Relaxed structures: I-42m Ag2ZnSnS4(110) on P21/c TaON(111)

1 cell of Ag2ZnSnS4(110) on 1 of TaON(111), with [1-1-1] along [1-10]; the film is strained by +1.0% and −1.9% in the plane and +0.6% along its normal. The learned potential PET-MAD placed the film on the substrate, for up to three pairs of terminations. DFT then relaxed up to 6 Å on each side of the interface, with the rest of the substrate held and the rest of the film rigid, and the same atoms of each slab alone.

The interface (12 Ag, 28 N, 28 O, 24 S, 6 Sn, 28 Ta and 6 Zn atoms), relaxed in r2SCAN+rVV10:
132
Lattice="7.0629 0 0 -2.9811 6.5724 0 0 0 56" pbc="T T F"
O 5.91 1.252 6.809
N 3.018 1.913 7.01
O -1.968 6.114 7.137
N 1.325 5.186 7.231
Ta 2.74 0.034 7.724
Ta 3.065 6.147 7.759
Ta 4.819 2.42 7.987
Ta 1.749 3.251 7.961
N 3.544 4.091 8.302
O -0.311 3.184 8.375
N 4.56 0.675 8.848
O 1.756 1.409 9.034
O -0.534 5.623 9.47
N 3.713 6.269 9.691
O 1.592 3.898 9.912
N 4.868 2.898 10.083
Ta 3.491 4.359 10.431
Ta -0.428 3.874 10.451
Ta 1.394 0.411 10.738
Ta 5.268 0.871 10.741
N -0.013 1.858 11.085
O 3.285 0.847 11.267
N -1.863 5.051 11.492
O 2.423 5.738 11.75
O 3.019 3.359 12.18
N 0.247 4.057 12.42
O 5.137 1.705 12.686
N 1.363 0.686 12.841
Ta 3.158 1.655 13.235
Ta -0.031 2.146 13.186
Ta -1.202 5.234 13.431
Ta 1.988 4.742 13.479
N 0.593 6.202 13.825
O 3.882 5.183 13.98
N 1.71 2.832 14.246
O -1.063 3.529 14.486
O -0.46 1.133 14.921
N 3.831 1.831 15.161
O -1.323 6.051 15.427
N 1.966 5.033 15.582
Ta 0.572 6.493 15.928
Ta 3.761 6.001 15.976
Ta 5.572 2.516 16.221
Ta 2.382 3.008 16.172
N 4.178 3.976 16.566
O 0.404 2.958 16.721
N 5.294 0.606 16.987
O 2.521 1.304 17.227
O 0.144 5.479 17.662
N -2.629 6.177 17.902
O 2.261 3.826 18.168
N 5.55 2.807 18.323
Ta 0.282 3.775 18.717
Ta 4.156 4.267 18.669
Ta 5.966 0.782 18.913
Ta 2.093 0.29 18.962
N 0.699 1.75 19.307
O 3.988 0.732 19.462
N -1.166 4.952 19.728
O 3.124 5.65 19.968
O 3.727 3.268 20.392
N 0.94 3.963 20.648
O 5.837 1.589 20.896
N 2.065 0.572 21.07
Ta 3.846 1.563 21.411
Ta 0.66 2.028 21.419
Ta 2.676 4.657 21.704
Ta -0.512 5.132 21.675
N 1.281 6.099 22.066
O 4.575 5.088 22.235
N 2.421 2.752 22.429
O -0.386 3.406 22.687
O 0.284 1.013 23.125
N 4.501 1.733 23.312
O -0.6 5.913 23.835
N 2.612 4.919 23.852
Ta 1.307 6.505 24.137
Ta 3.083 2.901 24.341
Ta 4.403 5.84 24.261
Ta -0.752 2.433 24.443
N 4.829 3.796 24.809
O 1.089 2.867 24.945
N 5.973 0.568 25.095
O 3.353 1.325 25.562
S -2.308 6.183 26.681
Ag 1.623 2.038 27.167
Zn 4.311 1.008 27.343
S -0.906 2.394 27.415
S 1.419 5.265 27.387
Sn -0.9 4.733 27.861
S 3.153 1.772 29.419
Ag 2.568 4.267 29.41
Ag 0.656 1.171 29.606
S -2.106 5.189 29.908
Sn 4.205 1.028 31.532
S -0.638 1.978 31.53
Zn -0.819 4.313 31.532
S 1.345 5.183 31.53
S -1.97 5.071 33.422
Ag 0.651 0.996 33.47
S 3.051 1.784 33.517
Ag 2.694 4.282 33.467
Zn 4.203 1.027 35.409
S -0.696 1.897 35.407
Sn -0.817 4.315 35.409
S 1.403 5.264 35.407
Ag 0.653 0.996 37.344
S 3.052 1.785 37.299
Ag 2.692 4.283 37.347
S -1.971 5.07 37.395
Sn 4.205 1.028 39.286
S -0.638 1.978 39.284
Zn -0.819 4.313 39.286
S 1.345 5.183 39.285
Ag 0.651 0.996 41.224
Ag 2.694 4.282 41.221
S -1.97 5.071 41.176
S 3.051 1.784 41.272
Zn 4.203 1.027 43.163
S -0.696 1.897 43.162
Sn -0.817 4.315 43.163
S 1.403 5.264 43.161
S 3.048 1.718 45.062
Ag 2.611 4.181 45.144
S -2.053 5.123 45.088
Ag 0.574 1.168 45.283
Zn -0.684 4.064 46.55
S 1.231 5.222 47.022
Sn 4.119 1.127 47.193
S -0.659 1.957 47.326
Ag 2.201 3.531 48.336
S 2.967 1.513 49.183

The strained slab of I-42m Ag2ZnSnS4(110) alone (12 Ag, 24 S, 6 Sn and 6 Zn atoms), relaxed in r2SCAN+rVV10:
48
Lattice="7.0629 0 0 -2.9811 6.5724 0 0 0 38.4" pbc="T T F"
S -2.143 4.838 7.374
Ag 0.116 0.309 8.208
S 1.309 5.307 9.206
Sn -0.98 4.468 9.359
S -0.862 1.991 9.52
Zn 4.279 0.843 9.985
Ag 2.536 4.524 11.251
Ag 0.504 0.943 11.393
S 2.904 1.887 11.458
S -2.047 5.053 11.489
Sn 4.137 1.075 13.386
S -0.705 2.025 13.383
Zn -0.886 4.36 13.385
S 1.278 5.23 13.384
Ag 0.584 1.043 15.324
Ag 2.627 4.329 15.321
S -2.038 5.118 15.276
S 2.984 1.831 15.371
Zn 4.136 1.074 17.262
S -0.763 1.943 17.261
Sn -0.885 4.361 17.263
S 1.336 5.311 17.261
Ag 0.586 1.043 19.198
S 2.984 1.831 19.153
Ag 2.625 4.329 19.201
S -2.038 5.117 19.248
Sn 4.137 1.075 21.14
S -0.705 2.025 21.138
Zn -0.886 4.36 21.14
S 1.278 5.23 21.139
S -2.038 5.118 23.03
Ag 0.584 1.043 23.078
S 2.984 1.831 23.125
Ag 2.627 4.329 23.075
Zn 4.136 1.074 25.017
S -0.763 1.943 25.016
Sn -0.885 4.361 25.017
S 1.336 5.311 25.015
S 2.98 1.765 26.916
S -2.12 5.17 26.942
Ag 2.544 4.228 26.997
Ag 0.507 1.215 27.137
Zn -0.751 4.111 28.404
S 1.164 5.269 28.876
Sn 4.052 1.174 29.047
S -0.726 2.004 29.179
Ag 2.133 3.578 30.19
S 2.899 1.559 31.037
